Relaxed point defects in PdCu2Be6 (Imma)

Each is one defect in a periodic cell, named by the atoms that it adds and removes. Nearby atoms may have rearranged, and its site needn't be the most stable one. Unless it was free, the lattice is the bulk crystal's, which may come from another functional.

One Be vacancy (Be59Cu20Pd10), relaxed in r2SCAN+rVV10:
89
Lattice="6.3905 6.4265 -3.0178 0 12.8529 -6.0357 0 8.5686 6.0357" pbc="T T T"
Be 5.327 16.083 -7.549
Cu 4.171 18.198 -6.766
Be 2.129 12.843 -6.024
Be 2.115 14.983 -6.021
Cu 4.225 11.772 -5.327
Cu 4.194 16.076 -5.328
Cu 4.171 20.36 -5.305
Pd 0 11.786 -5.197
Be 5.322 18.298 -4.583
Be 5.331 9.628 -4.521
Be 1.064 9.657 -4.531
Be 1.069 13.835 -4.47
Be 3.195 13.913 -4.52
Be 5.33 13.924 -4.531
Be 3.196 18.219 -4.534
Be 5.327 22.476 -4.523
Cu 2.22 11.772 -3.748
Cu 2.197 16.056 -3.726
Be 0 10.752 -3.061
Be 0 6.419 -3.012
Be 4.262 6.417 -3.006
Be 0 8.574 -3.018
Be 4.276 8.557 -3.004
Be 4.274 10.696 -3.007
Be 4.273 12.853 -3.018
Be 0 14.953 -2.975
Be 4.274 15.01 -3.029
Be 0 17.132 -3.018
Be 4.276 17.149 -3.032
Be 4.262 19.289 -3.03
Be 4.255 21.422 -3.021
Be 4.267 23.564 -3.018
Cu 2.165 5.346 -2.309
Cu 2.197 9.649 -2.31
Cu 2.22 13.934 -2.288
Cu 2.19 18.208 -2.307
Be 1.069 11.871 -1.565
Be 1.06 3.202 -1.503
Be 5.322 7.408 -1.453
Be 1.06 7.497 -1.513
Be 3.196 7.487 -1.502
Be 3.195 11.793 -1.516
Be 5.33 11.782 -1.505
Be 1.064 16.049 -1.505
Be 3.204 16.077 -1.51
Be 5.331 16.078 -1.515
Be 1.064 20.344 -1.505
Be 3.195 20.35 -1.509
Be 5.327 20.357 -1.513
Pd 0 9.697 -0.885
Pd 0 5.334 -0.811
Pd 0 13.92 -0.838
Pd 0 18.201 -0.843
Cu 4.194 9.63 -0.708
Cu 4.225 13.934 -0.709
Cu 4.205 18.208 -0.718
Cu 4.2 22.492 -0.711
Be 2.116 4.27 0.011
Be 2.117 6.426 0
Be 2.116 8.583 -0.011
Be 2.115 10.722 -0.014
Be 2.129 12.863 -0.012
Be 2.136 14.995 -0.003
Be 2.124 17.137 0
Be 2.136 19.279 0.003
Cu 4.2 11.782 0.711
Cu 4.205 16.066 0.718
Pd 0 7.518 0.811
Pd 0 11.789 0.832
Pd 0 16.073 0.843
Pd 0 3.156 0.885
Be 1.06 5.356 1.513
Be 1.06 9.651 1.503
Be 3.187 9.65 1.508
Be 1.064 13.93 1.505
Be 3.195 13.924 1.509
Be 5.327 13.918 1.513
Be 3.204 18.198 1.51
Cu 2.165 7.507 2.309
Cu 2.186 11.782 2.3
Cu 2.19 16.066 2.307
Be 0 6.434 3.012
Be 0 8.572 3.021
Be 0 10.711 3.018
Be 0 12.849 3.015
Be 4.255 12.853 3.021
Cu 2.186 9.64 3.735
Be 3.187 11.771 4.528
Pd 0 9.632 5.204
